Relaxed structures from a DFT study of Sn on Al's site at the 1/2⟨110⟩ edge dislocation in Al (Fm-3m)

They can include metastable forms and reference structures, such as a clean host or a free molecule. Learned potentials proposed many of the starting structures, and made any amorphous part.

The defect in the dipole's cell (Al743Sn), relaxed in PBEsol with the first 506 atoms held:
744
Lattice="44.2214 0 0 0.0733 27.8419 2.4589 0 0 9.8355" pbc="T T T"
Al 5.705 1.381 0.748
Al 17.616 1.38 0.744
Al 8.663 1.494 0.717
Al 11.652 1.538 0.703
Al 14.649 1.497 0.713
Al 23.516 1.069 0.798
Al 44.054 1.094 0.795
Al 2.763 1.239 0.775
Al 20.571 1.227 0.774
Al 29.549 7.71 0.784
Al 32.38 7.662 0.786
Al 35.214 7.672 0.785
Al 38.047 7.735 0.78
Al 26.724 7.805 0.781
Al 40.875 7.838 0.775
Al 23.913 7.932 0.781
Al 43.688 7.966 0.775
Al 2.254 8.104 0.787
Al 21.132 8.079 0.795
Al 18.395 8.247 0.841
Al 4.997 8.258 0.827
Al 7.69 8.405 0.917
Al 15.707 8.394 0.939
Al 10.361 8.413 1.019
Al 13.035 8.398 1.031
Al 7.086 3.719 1.524
Al 16.238 3.718 1.517
Al 10.112 3.793 1.476
Al 13.195 3.79 1.47
Al 25.085 3.265 1.61
Al 42.499 3.298 1.605
Al 1.188 3.435 1.587
Al 22.164 3.411 1.589
Al 4.118 3.578 1.564
Al 19.221 3.568 1.561
Al 30.992 10.008 1.591
Al 33.796 9.988 1.591
Al 36.602 10.023 1.591
Al 28.193 10.083 1.593
Al 39.405 10.11 1.591
Al 25.406 10.202 1.598
Al 42.198 10.234 1.595
Al 0.751 10.38 1.605
Al 22.637 10.352 1.61
Al 3.505 10.539 1.625
Al 19.889 10.521 1.634
Al 22.864 17.443 1.628
Al 0.529 17.454 1.637
Al 3.306 17.599 1.646
Al 20.097 17.596 1.641
Al 6.101 17.719 1.649
Al 17.312 17.719 1.646
Al 8.904 17.8 1.65
Al 11.71 17.828 1.65
Al 14.514 17.8 1.649
Al 6.241 10.697 1.658
Al 17.155 10.689 1.668
Al 8.977 10.79 1.696
Al 11.7 10.8 1.716
Al 14.421 10.78 1.704
Al 11.655 6.036 2.095
Al 8.524 6.027 2.199
Al 14.783 6.018 2.173
Al 5.454 5.922 2.335
Al 17.883 5.912 2.322
Al 32.364 5.342 2.441
Al 29.497 5.393 2.436
Al 35.23 5.352 2.439
Al 38.097 5.42 2.431
Al 26.625 5.492 2.425
Al 40.967 5.527 2.42
Al 23.745 5.62 2.411
Al 43.842 5.652 2.407
Al 2.512 5.784 2.388
Al 20.845 5.761 2.386
Al 26.855 12.482 2.41
Al 40.745 12.508 2.413
Al 24.095 12.63 2.425
Al 43.51 12.657 2.426
Al 2.047 12.819 2.445
Al 21.346 12.799 2.448
Al 1.468 26.739 2.443
Al 22.008 26.727 2.445
Al 4.394 26.88 2.424
Al 19.069 26.879 2.423
Al 7.321 27.003 2.404
Al 16.133 27.007 2.401
Al 4.802 12.976 2.467
Al 18.598 12.964 2.473
Al 7.563 13.094 2.491
Al 10.326 13.146 2.512
Al 13.083 13.143 2.515
Al 15.841 13.085 2.497
Al 1.818 19.867 2.466
Al 21.592 19.866 2.459
Al 4.633 19.992 2.464
Al 18.784 19.995 2.46
Al 7.463 20.091 2.46
Al 10.297 20.148 2.455
Al 13.13 20.15 2.454
Al 15.961 20.096 2.456
Al 22.045 1.147 3.245
Al 1.297 1.166 3.244
Al 4.233 1.311 3.221
Al 19.095 1.305 3.219
Al 7.181 1.444 3.191
Al 16.135 1.446 3.186
Al 10.153 1.526 3.166
Al 13.155 1.528 3.164
Al 30.964 7.679 3.245
Al 33.797 7.66 3.245
Al 36.631 7.697 3.241
Al 28.135 7.753 3.241
Al 39.463 7.782 3.236
Al 25.316 7.866 3.239
Al 42.284 7.9 3.233
Al 0.865 8.034 3.237
Al 22.517 8.003 3.244
Al 3.632 8.179 3.261
Al 19.757 8.16 3.271
Al 6.349 8.34 3.325
Al 17.047 8.333 3.343
Al 0.611 15.098 3.266
Al 22.78 15.08 3.26
Al 20.027 15.244 3.281
Al 3.373 15.255 3.282
Al 6.145 15.385 3.292
Al 17.263 15.379 3.293
Al 8.927 15.467 3.3
Al 11.709 15.494 3.305
Al 14.488 15.464 3.302
Al 3.112 22.243 3.283
Al 20.329 22.245 3.282
Al 5.983 22.359 3.272
Al 8.851 22.444 3.263
Al 14.583 22.448 3.261
Al 17.453 22.364 3.269
Al 11.717 22.477 3.258
Al 9.027 8.428 3.433
Al 11.697 8.394 3.499
Al 14.37 8.41 3.452
Al 11.652 3.796 3.923
Al 2.65 3.506 4.036
Al 20.697 3.488 4.035
Al 17.735 3.647 4
Al 5.596 3.651 4.005
Al 8.59 3.769 3.958
Al 14.726 3.768 3.95
Al 32.394 9.991 4.05
Al 35.199 9.999 4.049
Al 38.005 10.061 4.05
Al 26.541 3.199 4.078
Al 41.047 3.233 4.072
Al 23.627 3.337 4.059
Al 43.952 3.366 4.055
Al 29.592 10.04 4.051
Al 26.798 10.138 4.054
Al 40.803 10.168 4.051
Al 24.019 10.274 4.062
Al 43.587 10.305 4.057
Al 21.261 10.434 4.079
Al 2.13 10.458 4.072
Al 4.874 10.62 4.099
Al 18.521 10.609 4.109
Al 15.787 10.747 4.146
Al 7.609 10.757 4.136
Al 1.915 17.529 4.102
Al 21.483 17.522 4.095
Al 4.702 17.663 4.107
Al 18.706 17.662 4.103
Al 7.502 17.765 4.108
Al 10.307 17.821 4.109
Al 13.113 17.821 4.108
Al 15.914 17.766 4.107
Al 1.567 24.467 4.101
Al 21.895 24.46 4.102
Al 4.472 24.598 4.084
Al 18.979 24.6 4.082
Al 7.372 24.71 4.068
Al 16.072 24.715 4.065
Al 10.271 24.779 4.057
Al 13.17 24.782 4.056
Al 10.341 10.801 4.169
Al 13.059 10.794 4.173
Al 10.096 6.039 4.586
Al 13.213 6.032 4.57
Al 6.968 5.985 4.738
Al 16.353 5.978 4.715
Al 19.376 5.836 4.822
Al 3.973 5.853 4.828
Al 11.724 27.094 4.846
Al 33.797 5.339 4.899
Al 28.062 5.438 4.89
Al 30.931 5.361 4.898
Al 36.663 5.38 4.894
Al 39.532 5.47 4.885
Al 25.187 5.554 4.878
Al 42.403 5.588 4.873
Al 1.063 5.718 4.858
Al 22.299 5.689 4.859
Al 25.473 12.552 4.875
Al 42.129 12.58 4.878
Al 0.669 12.738 4.894
Al 22.72 12.714 4.894
Al 3.424 12.899 4.914
Al 19.973 12.884 4.919
Al 6.181 13.042 4.938
Al 17.221 13.032 4.944
Al 3.223 19.931 4.925
Al 20.191 19.933 4.919
Al 6.047 20.046 4.921
Al 17.374 20.05 4.917
Al 8.88 20.126 4.916
Al 14.546 20.129 4.914
Al 11.713 20.156 4.913
Al 23.481 26.648 4.915
Al 44.226 26.667 4.911
Al 2.931 26.811 4.892
Al 20.538 26.804 4.893
Al 5.857 26.946 4.872
Al 17.601 26.947 4.871
Al 8.787 27.05 4.854
Al 14.664 27.054 4.852
Al 8.945 13.128 4.961
Al 14.462 13.121 4.967
Al 11.705 13.151 4.976
Al 8.663 1.494 5.635
Al 11.652 1.538 5.621
Al 14.649 1.497 5.631
Al 23.516 1.069 5.716
Al 44.054 1.094 5.713
Al 2.763 1.239 5.692
Al 20.571 1.227 5.692
Al 5.705 1.381 5.666
Al 17.616 1.38 5.662
Al 29.549 7.71 5.702
Al 32.38 7.662 5.704
Al 35.214 7.672 5.702
Al 38.047 7.735 5.698
Al 26.724 7.805 5.698
Al 40.875 7.838 5.693
Al 23.913 7.932 5.698
Al 43.688 7.966 5.693
Al 2.254 8.104 5.704
Al 21.132 8.079 5.712
Al 4.997 8.258 5.745
Al 24.154 14.994 5.707
Al 43.454 15.017 5.716
Al 1.99 15.178 5.734
Al 21.405 15.164 5.73
Al 4.758 15.325 5.746
Al 18.647 15.317 5.747
Al 1.674 22.179 5.749
Al 21.772 22.178 5.749
Al 4.548 22.304 5.736
Al 18.89 22.308 5.734
Al 7.418 22.407 5.726
Al 16.018 22.412 5.723
Al 10.284 22.468 5.719
Al 13.15 22.47 5.718
Al 18.395 8.247 5.759
Al 7.69 8.405 5.835
Al 7.536 15.433 5.756
Al 15.876 15.428 5.757
Al 10.318 15.488 5.762
Al 13.099 15.486 5.763
Al 10.361 8.413 5.937
Al 13.035 8.397 5.948
Al 15.707 8.394 5.856
Al 7.086 3.719 6.442
Al 16.238 3.718 6.435
Al 10.112 3.792 6.393
Al 13.195 3.789 6.388
Al 25.085 3.265 6.528
Al 42.499 3.298 6.522
Al 1.188 3.435 6.505
Al 22.164 3.411 6.507
Al 4.118 3.578 6.481
Al 19.221 3.568 6.479
Al 30.992 10.008 6.509
Al 33.796 9.988 6.508
Al 36.602 10.023 6.508
Al 28.193 10.083 6.511
Al 39.405 10.11 6.509
Al 25.406 10.202 6.516
Al 42.198 10.234 6.512
Al 0.751 10.38 6.522
Al 22.637 10.352 6.528
Al 3.505 10.539 6.543
Al 22.864 17.443 6.545
Al 20.435 24.532 6.55
Al 5.922 24.658 6.534
Al 17.525 24.662 6.532
Al 8.822 24.752 6.52
Al 11.72 24.79 6.514
Al 14.621 24.756 6.518
Al 19.889 10.521 6.552
Al 6.241 10.697 6.576
Al 17.155 10.689 6.586
Al 8.977 10.79 6.614
Al 11.7 10.8 6.634
Al 14.421 10.78 6.622
Al 0.529 17.454 6.555
Al 3.306 17.599 6.564
Al 20.097 17.596 6.559
Al 6.101 17.719 6.567
Al 17.312 17.719 6.564
Al 8.904 17.8 6.567
Al 11.71 17.828 6.567
Al 14.514 17.8 6.566
Al 3.02 24.534 6.551
Al 11.655 6.036 7.013
Al 8.525 6.027 7.116
Al 14.782 6.018 7.09
Al 17.883 5.912 7.24
Al 38.097 5.42 7.349
Al 26.625 5.492 7.343
Al 40.967 5.527 7.338
Al 23.745 5.62 7.328
Al 43.842 5.652 7.325
Al 2.512 5.784 7.306
Al 20.845 5.761 7.304
Al 5.454 5.922 7.253
Al 26.855 12.481 7.327
Al 40.745 12.508 7.331
Al 24.095 12.63 7.343
Al 43.51 12.657 7.344
Al 4.394 26.88 7.342
Al 19.069 26.879 7.341
Al 7.321 27.003 7.321
Al 16.133 27.007 7.319
Al 10.255 27.081 7.307
Al 13.195 27.084 7.307
Al 32.364 5.342 7.358
Al 29.497 5.393 7.354
Al 35.23 5.352 7.356
Al 2.047 12.819 7.362
Al 21.346 12.799 7.365
Al 4.802 12.976 7.385
Al 18.598 12.964 7.391
Al 7.563 13.094 7.408
Al 10.326 13.146 7.43
Al 13.083 13.143 7.433
Al 15.841 13.085 7.415
Al 1.818 19.867 7.383
Al 21.592 19.866 7.376
Al 4.633 19.992 7.382
Al 18.784 19.995 7.377
Al 7.463 20.091 7.377
Al 10.297 20.148 7.373
Al 13.13 20.15 7.372
Al 15.961 20.096 7.374
Al 1.468 26.739 7.361
Al 22.008 26.727 7.363
Al 4.233 1.311 8.139
Al 19.095 1.305 8.136
Al 7.181 1.444 8.108
Al 16.135 1.446 8.104
Al 10.153 1.526 8.083
Al 13.154 1.528 8.081
Al 22.045 1.147 8.163
Al 1.297 1.166 8.161
Al 30.964 7.68 8.162
Al 33.797 7.66 8.162
Al 36.631 7.697 8.159
Al 28.135 7.753 8.158
Al 39.463 7.782 8.153
Al 25.316 7.866 8.156
Al 42.284 7.9 8.15
Al 0.865 8.034 8.155
Al 22.518 8.003 8.161
Al 3.632 8.179 8.178
Al 19.757 8.159 8.188
Al 6.349 8.34 8.242
Al 0.611 15.098 8.184
Al 22.78 15.08 8.178
Al 20.027 15.244 8.198
Al 3.373 15.255 8.199
Al 6.145 15.385 8.21
Al 17.263 15.379 8.211
Al 8.927 15.467 8.218
Al 11.709 15.494 8.223
Al 14.488 15.464 8.22
Al 3.112 22.243 8.201
Al 20.329 22.245 8.2
Al 5.983 22.359 8.19
Al 8.851 22.444 8.18
Al 14.583 22.448 8.178
Al 17.453 22.364 8.187
Al 11.717 22.477 8.176
Al 17.047 8.334 8.26
Al 9.026 8.428 8.35
Al 11.697 8.394 8.416
Al 14.37 8.41 8.369
Al 11.652 3.796 8.841
Al 17.735 3.647 8.917
Al 5.597 3.651 8.922
Al 8.59 3.769 8.875
Al 14.726 3.768 8.867
Al 26.541 3.199 8.996
Al 41.047 3.233 8.989
Al 23.627 3.337 8.976
Al 43.952 3.366 8.972
Al 2.649 3.506 8.953
Al 20.697 3.488 8.953
Al 29.592 10.04 8.968
Al 32.394 9.991 8.967
Al 35.199 9.999 8.967
Al 26.798 10.138 8.971
Al 38.005 10.061 8.967
Al 40.803 10.168 8.969
Al 24.019 10.274 8.979
Al 43.587 10.305 8.975
Al 21.261 10.434 8.996
Al 2.13 10.458 8.99
Al 4.874 10.62 9.017
Al 18.522 10.609 9.026
Al 1.915 17.529 9.019
Al 21.483 17.522 9.012
Al 4.702 17.663 9.024
Al 18.706 17.662 9.021
Al 7.502 17.765 9.025
Al 10.307 17.821 9.026
Al 13.113 17.821 9.025
Al 15.914 17.766 9.024
Al 1.567 24.467 9.018
Al 21.895 24.46 9.019
Al 4.472 24.598 9.001
Al 18.979 24.6 8.999
Al 7.372 24.71 8.985
Al 16.072 24.715 8.983
Al 10.271 24.779 8.975
Al 13.17 24.782 8.974
Al 15.787 10.747 9.063
Al 7.609 10.757 9.053
Al 10.341 10.801 9.086
Al 13.059 10.794 9.09
Al 10.095 6.039 9.503
Al 13.213 6.032 9.488
Al 16.352 5.978 9.631
Al 19.376 5.836 9.739
Al 3.973 5.853 9.745
Al 6.968 5.985 9.654
Al 33.797 5.339 9.816
Al 28.062 5.438 9.807
Al 30.931 5.361 9.815
Al 36.663 5.38 9.811
Al 39.532 5.47 9.802
Al 25.187 5.554 9.795
Al 42.403 5.588 9.79
Al 1.063 5.718 9.775
Al 22.299 5.689 9.777
Al 25.473 12.552 9.792
Al 42.129 12.58 9.795
Al 0.669 12.738 9.811
Al 22.72 12.714 9.812
Al 3.424 12.899 9.832
Al 19.973 12.884 9.837
Al 3.223 19.932 9.842
Al 20.191 19.933 9.836
Al 6.047 20.046 9.838
Al 17.374 20.05 9.834
Al 8.88 20.126 9.833
Al 14.546 20.129 9.831
Al 11.713 20.156 9.83
Al 23.481 26.648 9.833
Al 44.226 26.667 9.828
Al 2.931 26.811 9.81
Al 20.538 26.804 9.81
Al 5.857 26.946 9.79
Al 17.601 26.948 9.788
Al 8.787 27.05 9.771
Al 11.724 27.094 9.764
Al 14.664 27.054 9.77
Al 6.181 13.042 9.855
Al 17.221 13.032 9.861
Al 8.945 13.128 9.878
Al 14.462 13.122 9.884
Al 11.705 13.151 9.893
Al 24.154 14.994 10.624
Al 43.454 15.017 10.633
Al 21.405 15.164 10.648
Al 7.418 22.407 10.643
Al 16.018 22.412 10.64
Al 10.284 22.468 10.636
Al 13.15 22.47 10.635
Al 1.99 15.178 10.651
Al 4.758 15.325 10.664
Al 18.647 15.317 10.664
Al 7.536 15.433 10.673
Al 15.876 15.428 10.674
Al 10.318 15.488 10.68
Al 13.099 15.486 10.681
Al 1.674 22.179 10.666
Al 21.772 22.178 10.667
Al 4.548 22.304 10.654
Al 18.89 22.308 10.651
Al 17.525 24.662 11.449
Al 8.822 24.751 11.437
Al 11.72 24.79 11.431
Al 14.621 24.756 11.435
Al 3.02 24.534 11.468
Al 20.435 24.532 11.468
Al 5.922 24.658 11.452
Al 10.255 27.081 12.225
Al 13.195 27.084 12.224
Al 32.334 0.711 0.829
Al 35.26 0.725 0.825
Al 29.383 0.808 0.828
Al 38.206 0.838 0.822
Al 26.449 0.928 0.816
Al 41.133 0.961 0.809
Al 33.797 16.953 1.546
Al 30.904 3.048 1.631
Al 33.798 3.022 1.632
Al 27.995 3.145 1.625
Al 36.692 3.07 1.626
Al 39.597 3.177 1.618
Al 31.069 16.996 1.555
Al 36.532 17.001 1.569
Al 28.341 17.112 1.584
Al 39.259 17.144 1.601
Al 25.61 17.276 1.61
Al 41.996 17.3 1.624
Al 32.454 19.333 2.276
Al 35.131 19.304 2.303
Al 29.796 19.399 2.339
Al 32.403 12.316 2.401
Al 35.189 12.322 2.403
Al 29.624 12.372 2.404
Al 37.972 12.39 2.407
Al 37.789 19.43 2.377
Al 27.108 19.554 2.411
Al 40.496 19.583 2.435
Al 24.372 19.715 2.448
Al 43.249 19.727 2.46
Al 33.875 26.221 2.493
Al 30.842 26.329 2.509
Al 27.886 26.438 2.488
Al 36.896 26.354 2.499
Al 39.839 26.469 2.476
Al 24.944 26.577 2.466
Al 42.769 26.602 2.459
Al 33.797 14.64 3.202
Al 31.036 14.674 3.205
Al 36.562 14.684 3.214
Al 28.275 14.765 3.219
Al 39.325 14.789 3.231
Al 25.526 14.912 3.239
Al 42.078 14.938 3.249
Al 30.864 0.746 3.286
Al 33.797 0.708 3.283
Al 36.73 0.771 3.28
Al 27.918 0.863 3.282
Al 39.668 0.895 3.275
Al 24.982 0.998 3.266
Al 42.594 1.027 3.261
Al 26.109 21.964 3.328
Al 41.584 21.983 3.313
Al 0.246 22.113 3.295
Al 23.206 22.106 3.298
Al 29.073 21.826 3.41
Al 38.661 21.852 3.362
Al 32.194 21.748 3.611
Al 35.586 21.742 3.562
Al 29.706 17.044 4.029
Al 32.44 16.992 4.008
Al 35.158 16.99 4.019
Al 37.895 17.067 4.045
Al 32.351 3.024 4.093
Al 35.244 3.036 4.09
Al 29.451 3.089 4.087
Al 38.142 3.118 4.08
Al 26.977 17.192 4.057
Al 40.625 17.222 4.072
Al 24.24 17.36 4.08
Al 43.371 17.377 4.091
Al 39.966 24.2 4.136
Al 24.811 24.312 4.12
Al 42.887 24.332 4.114
Al 33.89 23.943 4.172
Al 30.721 24.042 4.184
Al 37.013 24.064 4.165
Al 27.749 24.17 4.15
Al 33.794 19.427 4.7
Al 31.126 19.357 4.759
Al 36.46 19.356 4.8
Al 28.457 19.47 4.839
Al 31.012 12.337 4.86
Al 33.796 12.311 4.86
Al 36.582 12.35 4.863
Al 28.237 12.421 4.865
Al 39.361 12.445 4.868
Al 39.138 19.507 4.87
Al 25.747 19.638 4.893
Al 41.867 19.658 4.91
Al 0.419 19.796 4.923
Al 22.987 19.791 4.914
Al 32.371 26.25 4.944
Al 35.377 26.268 4.94
Al 38.362 26.401 4.947
Al 26.417 26.505 4.936
Al 41.303 26.534 4.926
Al 29.369 26.372 4.959
Al 32.332 0.712 5.749
Al 35.262 0.727 5.745
Al 29.391 0.799 5.743
Al 38.199 0.83 5.736
Al 26.45 0.928 5.734
Al 41.132 0.96 5.728
Al 32.416 14.649 5.657
Al 29.654 14.711 5.67
Al 35.179 14.653 5.664
Al 37.945 14.729 5.68
Al 26.9 14.835 5.688
Al 40.701 14.861 5.699
Al 27.582 21.895 5.819
Al 40.132 21.92 5.789
Al 24.653 22.036 5.768
Al 43.029 22.048 5.761
Al 30.584 21.779 5.926
Al 37.184 21.789 5.865
Al 33.886 21.769 6.084
Al 30.903 3.049 6.549
Al 27.996 3.143 6.541
Al 36.693 3.071 6.544
Al 39.595 3.175 6.534
Al 31.074 17.007 6.474
Al 33.798 16.987 6.46
Al 36.527 17.016 6.49
Al 28.343 17.113 6.502
Al 39.257 17.144 6.519
Al 25.611 17.277 6.528
Al 41.995 17.3 6.542
Al 33.797 3.019 6.553
Al 32.277 23.991 6.608
Al 35.483 24.002 6.596
Al 29.236 24.107 6.629
Al 38.49 24.136 6.611
Al 26.277 24.24 6.592
Al 41.43 24.266 6.582
Al 0.119 24.4 6.567
Al 23.349 24.387 6.57
Al 32.468 19.38 7.17
Al 35.116 19.364 7.199
Al 32.403 12.315 7.317
Al 35.19 12.322 7.318
Al 29.622 12.37 7.321
Al 37.973 12.388 7.324
Al 29.8 19.4 7.258
Al 37.788 19.428 7.297
Al 27.111 19.557 7.33
Al 40.495 19.585 7.353
Al 24.373 19.716 7.366
Al 43.249 19.728 7.377
Al 30.871 26.307 7.416
Al 33.874 26.258 7.387
Al 36.868 26.332 7.406
Al 27.89 26.436 7.407
Al 39.835 26.467 7.395
Al 24.946 26.577 7.384
Al 42.767 26.602 7.377
Al 33.797 14.635 8.112
Al 31.031 14.664 8.119
Al 36.566 14.675 8.129
Al 28.275 14.767 8.137
Al 39.325 14.79 8.148
Al 30.863 0.747 8.203
Al 33.797 0.699 8.209
Al 36.73 0.771 8.198
Al 27.918 0.863 8.197
Al 39.668 0.895 8.19
Al 24.982 0.998 8.184
Al 42.595 1.027 8.179
Al 25.526 14.912 8.156
Al 42.078 14.938 8.167
Al 26.108 21.966 8.247
Al 41.587 21.985 8.231
Al 0.246 22.113 8.213
Al 23.206 22.106 8.216
Al 29.072 21.832 8.324
Al 35.692 21.766 8.336
Al 38.672 21.855 8.276
Al 32.1 21.775 8.39
Al 29.707 17.05 8.946
Al 32.428 16.954 8.916
Al 35.168 16.957 8.925
Al 32.351 3.024 9.009
Al 35.244 3.036 9.006
Al 29.451 3.09 9.004
Al 38.143 3.119 8.998
Al 37.893 17.072 8.963
Al 26.978 17.194 8.974
Al 40.624 17.223 8.99
Al 24.24 17.36 8.997
Al 43.371 17.377 9.008
Al 33.89 23.997 8.983
Al 24.811 24.313 9.038
Al 42.887 24.333 9.032
Al 30.747 24.055 9.1
Al 36.991 24.076 9.081
Al 27.755 24.169 9.066
Al 39.962 24.2 9.052
Al 33.79 19.257 9.624
Al 31.14 19.37 9.67
Al 36.446 19.368 9.709
Al 31.011 12.335 9.778
Al 33.796 12.31 9.775
Al 36.583 12.347 9.78
Al 28.236 12.42 9.783
Al 39.362 12.443 9.786
Al 28.463 19.473 9.756
Al 39.134 19.508 9.788
Al 25.749 19.638 9.81
Al 41.866 19.658 9.827
Al 0.42 19.796 9.841
Al 22.988 19.79 9.832
Al 41.303 26.534 9.844
Al 32.379 26.249 9.875
Al 35.369 26.268 9.869
Al 29.373 26.372 9.873
Al 38.359 26.401 9.86
Al 26.416 26.504 9.853
Al 32.415 14.638 10.575
Al 35.18 14.643 10.581
Al 29.653 14.709 10.587
Al 37.946 14.725 10.598
Al 26.9 14.835 10.605
Al 40.702 14.862 10.617
Al 27.582 21.895 10.735
Al 40.133 21.92 10.707
Al 24.652 22.036 10.687
Al 43.03 22.048 10.679
Al 37.194 21.79 10.786
Al 30.577 21.779 10.854
Sn 33.892 21.796 10.874
Al 29.224 24.107 11.544
Al 38.502 24.136 11.526
Al 26.276 24.24 11.509
Al 41.432 24.266 11.499
Al 0.121 24.4 11.485
Al 23.348 24.387 11.488
Al 32.201 24.03 11.597
Al 35.555 24.045 11.577
